Relaxed structures from a DFT study of interstitial Cu at the threading mixed (a+c) dislocation in GaN (P63mc)

They can include metastable forms and reference structures, such as a clean host or a free molecule. Learned potentials proposed many of the starting structures, and made any amorphous part.

The defect in the dipole's cell (CuGa336N336, charge -1), relaxed in r2SCAN:
673
Lattice="19.2073 -19.3712 2.4399 18.9034 19.3712 -3.2153 0 0 10.3674" pbc="T T T"
N 21.719 9.216 -1.765
N 16.964 12.009 -1.819
N 23.353 11.993 -1.776
N 20.189 11.985 -1.727
N 15.551 14.891 -1.697
N 18.786 14.771 -1.603
N 21.959 14.761 -1.605
Ga 28.046 7.444 -1.508
Ga 13.672 10.198 -1.549
Ga 15.296 7.308 -1.378
Ga 26.458 10.159 -1.366
N 20.666 17.541 -1.389
N 17.502 17.588 -1.368
Ga 16.898 10.132 -1.253
Ga 15.351 12.996 -1.256
Ga 24.917 7.422 -1.202
Ga 23.309 10.156 -1.168
Ga 24.952 12.914 -1.17
Ga 26.62 4.712 -1.138
Ga 18.549 7.357 -1.136
Ga 21.76 7.389 -1.083
Ga 20.124 10.134 -1.13
Ga 18.595 12.904 -1.082
Ga 21.793 12.907 -1.062
Ga 23.504 4.651 -0.952
Ga 20.329 4.618 -0.922
Ga 17.225 15.71 -0.922
Ga 20.405 15.676 -0.894
Ga 28.585 2.075 -0.82
Ga 22.28 1.872 -0.658
Ga 25.433 1.924 -0.729
Ga 19.123 18.46 -0.66
Ga 35.341 0.967 -0.586
Ga 32.197 1.231 -0.593
Ga 19.125 1.831 -0.641
Ga 30.289 -0.549 -0.514
Ga 27.275 -0.774 -0.413
N 32.572 4.777 -0.363
N 7.086 4.642 -0.277
Ga 12.848 0.544 -0.13
Ga 34.168 3.769 -0.097
N 10.361 4.58 -0.111
N 8.862 7.395 -0.071
Ga 9.888 0.846 0.036
Ga 3.582 0.922 0.075
Ga 6.744 0.916 0.052
N 10.523 10.203 0.082
N 12.125 7.326 0.219
Ga 16.772 -3.797 0.306
Ga 5.452 3.698 0.272
Ga 8.662 3.67 0.335
N 29.561 4.794 0.265
N 13.73 4.41 0.41
Ga 7.213 6.473 0.449
N 27.986 7.467 0.432
N 13.75 10.165 0.423
Ga 11.933 3.583 0.56
Ga 10.432 6.422 0.636
N 15.337 7.282 0.595
N 26.415 10.181 0.578
Ga 31.192 -6.278 0.694
N 12.201 -4.775 0.727
Ga 31.194 4.065 0.723
N 24.896 7.417 0.744
N 16.937 10.118 0.713
N 15.434 12.984 0.717
Ga 15.392 -6.59 0.829
N 26.594 4.691 0.803
N 18.571 7.331 0.827
N 20.131 10.131 0.827
N 23.29 10.164 0.782
N 24.912 12.945 0.779
N 10.646 -7.441 0.888
N 17.122 4.508 0.921
Ga 29.611 6.597 0.885
N 21.763 7.375 0.87
Ga 12.09 9.218 0.857
N 18.613 12.916 0.879
N 21.777 12.927 0.892
N 20.355 4.584 1.038
N 23.514 4.629 0.999
Ga 13.678 6.298 1.02
N 17.307 15.743 1.038
Ga 13.844 -9.275 1.074
N 33.574 -1.589 1.099
N 28.638 2.012 1.131
Ga 28.025 9.268 1.064
Ga 13.736 12.042 1.078
N 20.408 15.713 1.061
N 7.56 -7.391 1.245
Ga 13.841 -4.061 1.185
N 25.463 1.895 1.228
Ga 15.29 9.173 1.199
Ga 12.277 -6.587 1.336
N 9.235 -4.669 1.274
N 32.237 1.34 1.342
N 15.999 1.646 1.341
N 19.151 1.786 1.318
N 22.309 1.84 1.299
Ga 26.506 6.53 1.31
Ga 24.888 9.246 1.347
N 19.103 18.508 1.294
N 30.293 -0.522 1.41
N 35.386 1.066 1.37
Ga 28.198 3.837 1.394
Ga 16.955 6.403 1.405
Ga 18.523 9.197 1.42
Ga 16.968 11.973 1.39
Ga 10.696 -9.245 1.503
N 6.181 -4.61 1.512
Cu 30.99 -3.727 1.537
N 27.289 -0.789 1.53
Ga 20.192 6.452 1.548
Ga 23.373 6.481 1.516
Ga 21.728 9.222 1.466
Ga 20.186 11.969 1.499
Ga 23.36 11.987 1.458
Ga 33.295 -3.441 1.603
N 11.205 -1.986 1.564
N 21.046 -0.959 1.63
N 24.191 -0.913 1.577
Ga 15.588 3.522 1.573
Ga 18.817 14.741 1.629
Ga 21.959 14.743 1.628
Ga 15.703 14.787 1.582
N 8.072 -1.85 1.694
N 14.754 -1.363 1.696
N 17.881 -1.051 1.706
Ga 18.8 3.657 1.733
Ga 25.128 3.744 1.663
Ga 9.172 -6.507 1.787
N 29.07 -3.398 1.76
N 4.92 -1.83 1.782
Ga 35.203 -0.808 1.821
N 12.829 0.573 1.8
Ga 21.989 3.702 1.753
N 34.145 3.868 1.837
Ga 20.65 17.518 1.841
Ga 10.836 -3.823 1.853
N 22.962 -3.707 1.895
N 26.109 -3.664 1.895
Ga 32.115 -0.613 1.919
Ga 27.121 1.068 1.948
Ga 17.499 17.548 1.856
N 19.835 -3.747 1.994
N 3.612 0.947 2.03
N 6.77 0.942 2.006
N 9.903 0.885 1.987
Ga 23.947 0.957 2.007
Ga 30.354 1.449 2.007
N 23.076 -14.725 2.132
N 24.791 -6.465 2.117
Ga 7.782 -3.708 2.146
Ga 17.655 0.837 2.089
Ga 20.787 0.915 2.053
N 19.906 -14.723 2.208
N 24.828 -11.971 2.244
N 23.259 -9.232 2.239
N 21.602 -6.491 2.16
N 28.047 -6.39 2.243
N 16.751 -3.881 2.241
Ga 28.953 -1.605 2.249
Ga 14.65 0.583 2.241
Ga 33.852 2.011 2.156
N 5.478 3.722 2.23
N 21.629 -11.984 2.269
N 20.085 -9.252 2.349
N 26.481 -9.202 2.289
Ga 4.658 -3.69 2.278
Ga 22.68 -1.836 2.339
Ga 25.833 -1.782 2.297
N 8.693 3.703 2.297
N 16.784 -14.664 2.403
N 18.473 -11.974 2.438
N 18.46 -6.541 2.358
Ga 19.53 -1.881 2.415
Ga 12.877 -1.394 2.402
Ga 9.715 -0.999 2.391
N 7.234 6.489 2.409
Ga 16.378 -2.034 2.522
Ga 3.375 -0.919 2.519
Ga 6.539 -0.927 2.467
N 11.965 3.602 2.517
N 31.07 3.77 2.539
Ga 19.62 -18.45 2.564
N 16.933 -9.26 2.617
Ga 24.593 -4.588 2.604
N 10.468 6.435 2.603
Ga 21.483 -15.683 2.742
N 31.404 -6.336 2.72
Ga 21.449 -4.626 2.656
Ga 27.834 -4.48 2.659
Ga 11.566 1.708 2.715
Ga 8.394 1.824 2.732
Ga 5.226 1.855 2.727
N 15.336 -11.941 2.76
Ga 23.223 -7.376 2.808
Ga 26.439 -7.32 2.837
N 15.334 -6.562 2.767
Ga 18.366 -4.686 2.841
Ga 2.063 1.852 2.76
N 29.547 6.539 2.823
N 12.129 9.2 2.832
Ga 18.342 -15.679 2.861
Ga 20.063 -12.921 2.948
Ga 23.225 -12.906 2.853
Ga 21.692 -10.156 2.927
Ga 24.872 -10.123 2.89
Ga 20.076 -7.415 2.933
Ga 7.106 4.619 2.944
Ga 32.676 4.684 2.885
Ga 28.086 -10.105 3.016
N 13.787 -9.243 3.013
N 13.723 -3.778 3.002
N 13.74 6.301 2.999
N 27.975 9.24 3.004
Ga 18.548 -10.168 3.116
Ga 29.718 -7.251 3.104
Ga 10.365 4.54 3.101
Ga 8.851 7.385 3.144
N 13.771 12.049 3.056
Ga 16.938 -12.893 3.189
N 12.207 -11.899 3.205
Ga 16.962 -7.445 3.228
N 15.325 9.168 3.173
N 12.216 -6.529 3.275
Ga 15.31 -4.724 3.323
N 28.101 3.739 3.334
N 26.451 6.485 3.254
N 24.861 9.229 3.293
Ga 10.491 10.196 3.288
N 10.641 -9.21 3.444
N 16.984 6.381 3.372
Ga 12.084 7.309 3.427
N 18.541 9.191 3.381
N 21.723 9.213 3.419
N 16.993 11.985 3.36
N 23.357 11.991 3.408
Ga 15.413 -10.149 3.451
Ga 31.797 -4.372 3.537
N 15.538 3.525 3.516
Ga 29.701 4.741 3.512
N 20.185 6.427 3.505
N 23.342 6.448 3.466
N 20.198 11.98 3.457
N 15.599 14.813 3.534
Ga 13.833 -12.811 3.605
N 33.537 -3.429 3.553
N 25.068 3.684 3.611
Ga 13.764 4.427 3.645
Ga 13.694 10.165 3.641
N 18.793 14.765 3.591
N 21.962 14.759 3.582
Ga 13.839 -7.45 3.671
N 9.114 -6.465 3.73
N 18.764 3.624 3.692
N 21.943 3.658 3.707
Ga 28.046 7.444 3.676
N 10.742 -3.738 3.788
N 35.207 -0.757 3.773
Ga 15.303 7.296 3.808
Ga 26.459 10.159 3.818
N 20.664 17.537 3.798
N 17.494 17.569 3.818
Ga 12.268 -10.114 3.873
N 32.143 -0.587 3.854
N 27.081 0.982 3.909
N 30.302 1.331 3.948
Ga 16.912 10.114 3.933
Ga 15.38 12.927 3.943
Ga 12.353 -4.73 3.973
N 17.61 0.793 4.039
N 20.739 0.865 4.007
N 23.894 0.902 3.963
Ga 26.624 4.709 4.046
Ga 18.554 7.35 4.05
Ga 24.919 7.42 3.982
Ga 23.311 10.155 4.016
Ga 24.954 12.913 4.014
Ga 10.714 -7.422 4.132
N 7.721 -3.657 4.091
N 33.859 2.092 4.108
Ga 17.082 4.56 4.135
Ga 21.763 7.386 4.101
Ga 20.129 10.13 4.056
Ga 18.604 12.895 4.103
Ga 21.797 12.905 4.123
N 4.621 -3.649 4.228
N 28.983 -1.763 4.219
N 14.614 0.553 4.174
Ga 23.51 4.647 4.233
N 22.641 -1.888 4.294
N 25.813 -1.84 4.255
Ga 33.59 -1.671 4.346
N 12.825 -1.322 4.338
N 9.658 -0.947 4.35
Ga 20.333 4.614 4.263
Ga 17.224 15.695 4.288
Ga 20.405 15.673 4.295
N 19.484 -1.936 4.369
N 6.487 -0.879 4.422
Ga 28.602 2.071 4.367
N 19.653 -18.412 4.519
Ga 7.589 -7.391 4.486
Ga 9.268 -4.694 4.519
N 16.378 -2.113 4.472
N 3.336 -0.875 4.472
Ga 19.131 1.828 4.544
Ga 22.292 1.867 4.526
Ga 25.452 1.911 4.458
Ga 19.114 18.453 4.523
N 21.412 -4.666 4.607
N 24.602 -4.624 4.561
N 27.91 -4.549 4.646
Ga 35.379 1.002 4.606
Ga 32.218 1.245 4.587
Ga 15.98 1.722 4.564
N 21.504 -15.657 4.694
Ga 6.182 -4.626 4.749
Ga 30.345 -0.553 4.653
N 11.505 1.79 4.672
N 2.023 1.895 4.713
N 5.187 1.894 4.681
N 8.357 1.87 4.688
N 18.355 -15.63 4.809
N 23.233 -12.89 4.806
N 24.874 -10.124 4.848
N 23.202 -7.391 4.764
N 26.434 -7.346 4.803
N 18.293 -4.743 4.785
Ga 11.155 -2.072 4.799
Ga 24.203 -0.888 4.808
Ga 27.355 -0.818 4.77
N 32.573 4.782 4.822
N 20.058 -12.899 4.897
N 21.676 -10.153 4.877
N 20.031 -7.434 4.88
Ga 8.044 -1.882 4.921
Ga 14.73 -1.28 4.934
Ga 17.87 -0.99 4.928
Ga 21.04 -0.923 4.858
N 7.087 4.641 4.905
N 28.106 -10.114 4.982
Ga 4.898 -1.852 5.012
N 16.911 -12.863 5.13
N 18.512 -10.165 5.06
N 29.727 -7.295 5.076
Ga 22.982 -3.676 5.122
Ga 26.187 -3.631 5.1
Ga 12.851 0.543 5.053
Ga 34.174 3.782 5.087
N 10.362 4.579 5.072
N 8.86 7.389 5.109
N 16.893 -7.474 5.171
Ga 19.84 -3.708 5.227
Ga 9.891 0.845 5.22
Ga 6.748 0.916 5.236
Ga 18.117 -17.49 5.28
Ga 24.79 -6.433 5.344
N 15.192 -4.815 5.26
Ga 29.504 -3.576 5.31
Ga 3.59 0.924 5.259
N 10.516 10.186 5.257
Ga 19.963 -14.751 5.442
Ga 23.113 -14.748 5.361
N 15.357 -10.163 5.391
Ga 21.611 -6.463 5.391
N 31.418 -4.406 5.411
N 12.124 7.323 5.401
N 13.766 -12.843 5.544
Ga 21.662 -11.989 5.502
Ga 24.839 -11.974 5.469
Ga 23.271 -9.215 5.468
Ga 26.47 -9.189 5.51
Ga 28.025 -6.39 5.455
Ga 16.781 -3.797 5.488
Ga 5.454 3.698 5.456
Ga 8.663 3.669 5.518
N 29.557 4.794 5.45
Ga 16.861 -14.71 5.644
Ga 20.115 -9.24 5.585
N 13.764 -7.484 5.61
Ga 18.487 -6.511 5.598
N 13.732 4.409 5.595
Ga 7.211 6.47 5.632
N 27.984 7.468 5.616
N 13.73 10.175 5.615
Ga 18.527 -11.989 5.676
Ga 11.934 3.582 5.744
N 12.205 -10.14 5.813
Ga 10.431 6.419 5.82
N 15.334 7.287 5.781
N 26.413 10.182 5.762
Ga 16.983 -9.269 5.859
Ga 31.31 -6.334 5.891
N 12.203 -4.775 5.91
Ga 31.192 4.072 5.906
N 24.896 7.417 5.928
N 16.928 10.125 5.899
N 15.388 12.962 5.907
Ga 15.403 -11.975 6.002
Ga 15.395 -6.589 6.012
N 26.596 4.687 5.988
N 18.57 7.334 6.012
Ga 12.082 9.211 6.045
N 20.125 10.136 6.012
N 23.287 10.167 5.966
N 24.907 12.946 5.963
N 10.647 -7.441 6.071
N 17.123 4.51 6.106
Ga 29.609 6.598 6.07
N 21.763 7.377 6.055
N 18.589 12.918 6.062
N 21.766 12.929 6.076
N 20.356 4.585 6.222
N 23.518 4.626 6.184
Ga 13.677 6.298 6.205
Ga 28.023 9.269 6.248
N 17.157 15.729 6.237
N 20.353 15.708 6.249
Ga 13.845 -9.274 6.257
N 33.532 -1.651 6.293
N 28.645 2 6.319
Ga 13.69 12.062 6.272
Ga 12.275 -11.938 6.448
N 7.562 -7.391 6.428
Ga 13.844 -4.061 6.367
N 25.477 1.88 6.415
Ga 15.28 9.183 6.385
Ga 12.278 -6.587 6.52
N 9.236 -4.669 6.458
Ga 33.212 -3.55 6.514
N 32.241 1.322 6.53
N 16 1.647 6.525
N 19.154 1.787 6.502
N 22.315 1.839 6.482
Ga 26.506 6.528 6.494
Ga 24.886 9.246 6.53
N 19.064 18.496 6.476
N 30.311 -0.557 6.585
N 35.377 1.032 6.565
Ga 28.198 3.828 6.579
Ga 16.953 6.406 6.589
Ga 18.516 9.203 6.604
Ga 21.724 9.226 6.649
Ga 16.943 11.986 6.584
Ga 23.353 11.99 6.642
Ga 10.697 -9.244 6.686
N 6.182 -4.61 6.697
N 11.206 -1.986 6.748
N 27.337 -0.843 6.714
Ga 20.191 6.453 6.732
Ga 23.373 6.48 6.699
Ga 20.171 11.978 6.683
Ga 15.445 14.808 6.688
N 21.054 -0.959 6.813
N 24.209 -0.918 6.761
Ga 15.586 3.523 6.755
Ga 25.132 3.736 6.845
Ga 18.73 14.746 6.808
Ga 21.927 14.747 6.81
N 8.073 -1.85 6.878
N 14.756 -1.361 6.879
N 17.885 -1.05 6.889
Ga 18.8 3.659 6.916
Ga 21.99 3.701 6.936
Ga 9.173 -6.507 6.971
Ga 10.838 -3.823 7.037
N 4.92 -1.831 6.967
Ga 35.178 -0.853 7.012
N 12.83 0.573 6.983
N 34.146 3.86 7.021
Ga 17.448 17.538 7.043
Ga 20.624 17.516 7.023
N 22.986 -3.707 7.075
N 26.164 -3.67 7.051
Ga 32.122 -0.607 7.11
Ga 27.136 1.035 7.122
N 18.083 -17.435 7.234
N 19.845 -3.746 7.176
N 3.611 0.944 7.214
N 6.77 0.941 7.19
N 9.904 0.884 7.171
Ga 20.79 0.915 7.236
Ga 23.951 0.953 7.19
Ga 30.35 1.428 7.189
N 23.079 -14.724 7.315
N 21.606 -6.489 7.342
N 24.797 -6.466 7.302
Ga 7.783 -3.708 7.331
N 29.414 -3.567 7.253
Ga 17.657 0.838 7.272
Ga 33.851 2.004 7.34
N 19.914 -14.714 7.391
N 24.827 -11.973 7.426
N 23.26 -9.23 7.422
N 28.039 -6.438 7.415
N 16.756 -3.879 7.424
Ga 29.002 -1.665 7.426
Ga 14.651 0.584 7.425
N 5.476 3.719 7.413
N 21.631 -11.98 7.452
N 20.086 -9.249 7.532
N 26.476 -9.211 7.47
N 18.463 -6.539 7.541
Ga 4.659 -3.691 7.464
Ga 22.687 -1.837 7.52
Ga 25.845 -1.792 7.48
N 8.692 3.701 7.481
N 16.79 -14.656 7.588
N 18.475 -11.97 7.621
Ga 19.534 -1.88 7.597
Ga 12.878 -1.395 7.586
Ga 9.715 -1 7.575
N 7.228 6.481 7.592
Ga 19.637 -18.442 7.748
Ga 16.381 -2.033 7.705
Ga 3.372 -0.921 7.704
Ga 6.538 -0.928 7.651
N 11.965 3.602 7.701
N 31.072 3.765 7.72
N 16.933 -9.258 7.801
N 31.342 -6.36 7.839
Ga 21.46 -4.624 7.837
Ga 24.615 -4.587 7.779
Ga 27.812 -4.533 7.811
N 10.466 6.433 7.787
Ga 21.488 -15.68 7.925
N 15.336 -11.937 7.944
Ga 11.567 1.707 7.899
Ga 2.06 1.848 7.944
Ga 8.394 1.822 7.916
Ga 5.225 1.852 7.911
Ga 18.352 -15.666 8.047
Ga 23.225 -12.907 8.036
Ga 23.224 -7.374 7.993
Ga 26.427 -7.335 8.034
N 15.335 -6.56 7.951
Ga 18.371 -4.684 8.023
N 29.547 6.537 8.007
N 12.117 9.202 8.018
Ga 20.066 -12.916 8.132
Ga 21.692 -10.154 8.111
Ga 24.868 -10.128 8.075
Ga 20.078 -7.412 8.117
Ga 7.103 4.614 8.128
Ga 32.677 4.681 8.068
Ga 28.078 -10.117 8.198
N 13.786 -9.242 8.197
N 13.723 -3.776 8.184
N 13.738 6.305 8.183
N 27.974 9.24 8.188
N 13.698 12.112 8.243
Ga 18.549 -10.165 8.3
Ga 29.67 -7.288 8.288
Ga 10.365 4.539 8.285
Ga 8.845 7.375 8.328
Ga 16.94 -12.887 8.373
N 12.205 -11.898 8.389
Ga 16.963 -7.442 8.412
Ga 31.246 -4.465 8.417
N 26.45 6.487 8.437
N 15.309 9.189 8.355
N 12.215 -6.528 8.459
Ga 15.311 -4.723 8.506
N 33.08 -3.578 8.481
N 28.099 3.742 8.517
N 24.859 9.231 8.476
Ga 10.465 10.18 8.476
Ga 15.413 -10.147 8.634
N 10.639 -9.209 8.628
N 16.978 6.389 8.555
N 23.338 6.451 8.649
Ga 12.082 7.311 8.612
N 18.531 9.202 8.565
N 15.536 3.527 8.697
Ga 29.702 4.739 8.695
N 20.18 6.432 8.688
Ga 13.833 -12.807 8.789
N 25.062 3.69 8.791
Ga 13.763 4.43 8.828
Ga 13.839 -7.448 8.854
N 9.111 -6.464 8.914
N 18.759 3.628 8.875
N 21.938 3.662 8.889
N 10.739 -3.738 8.972
N 35.113 -0.829 8.957
N 32.08 -0.609 9.047
Ga 12.267 -10.112 9.057
N 23.878 0.907 9.145
N 27.053 0.998 9.08
N 30.279 1.325 9.126
Ga 12.352 -4.729 9.157
N 17.605 0.795 9.222
N 20.729 0.868 9.189
Ga 10.713 -7.42 9.316
N 7.713 -3.658 9.276
N 33.839 2.075 9.287
Ga 17.078 4.565 9.317
N 4.601 -3.65 9.414
N 25.76 -1.839 9.435
N 28.876 -1.692 9.362
N 14.611 0.554 9.358
N 22.613 -1.887 9.473
Ga 33.457 -1.774 9.507
N 12.821 -1.321 9.521
N 9.654 -0.947 9.534
N 19.471 -1.936 9.552
N 6.478 -0.88 9.606
N 19.65 -18.419 9.704
Ga 7.585 -7.39 9.67
Ga 9.264 -4.693 9.703
N 24.508 -4.637 9.732
N 27.604 -4.617 9.735
N 16.372 -2.114 9.654
N 3.318 -0.879 9.657
Ga 15.977 1.725 9.747
N 21.376 -4.673 9.786
N 21.502 -15.661 9.879
N 23.183 -7.401 9.947
Ga 6.169 -4.624 9.932
N 11.502 1.791 9.856
N 2.011 1.89 9.897
N 5.181 1.893 9.865
N 8.354 1.87 9.872
N 18.351 -15.641 9.995
N 23.229 -12.896 9.99
N 24.863 -10.134 10.032
N 26.4 -7.37 9.995
N 18.279 -4.747 9.967
Ga 11.152 -2.071 9.982
Ga 21.023 -0.919 10.041
Ga 24.166 -0.881 9.991
N 20.054 -12.904 10.081
N 21.669 -10.158 10.061
N 20.022 -7.438 10.063
Ga 8.038 -1.882 10.105
Ga 14.725 -1.28 10.117
Ga 17.861 -0.989 10.112
N 18.509 -10.168 10.244
N 28.088 -10.135 10.163
N 30.665 -4.57 10.168
Ga 29.056 -3.484 10.233
Ga 4.886 -1.852 10.195
N 16.909 -12.867 10.314
N 29.655 -7.35 10.257
Ga 22.929 -3.676 10.308
Ga 26.048 -3.638 10.304
N 16.888 -7.477 10.354
N 15.186 -4.816 10.443
Ga 19.82 -3.708 10.411
Ga 18.11 -17.504 10.465
Ga 23.111 -14.752 10.545
Ga 24.766 -6.438 10.525
Ga 19.959 -14.756 10.627
N 15.355 -10.165 10.575
Ga 21.599 -6.465 10.575
Ga 27.981 -6.377 10.635
N 13.766 -12.845 10.728
Ga 21.659 -11.994 10.686
Ga 24.835 -11.981 10.653
Ga 23.263 -9.221 10.652
Ga 26.459 -9.201 10.694
Ga 16.86 -14.714 10.828
Ga 20.111 -9.243 10.769
N 13.761 -7.485 10.794
Ga 18.481 -6.512 10.782
Ga 18.525 -11.992 10.86
N 12.204 -10.141 10.996
Ga 16.98 -9.271 11.043
Ga 15.402 -11.977 11.186
Ga 12.275 -11.939 11.632
N 18.056 -17.459 12.416
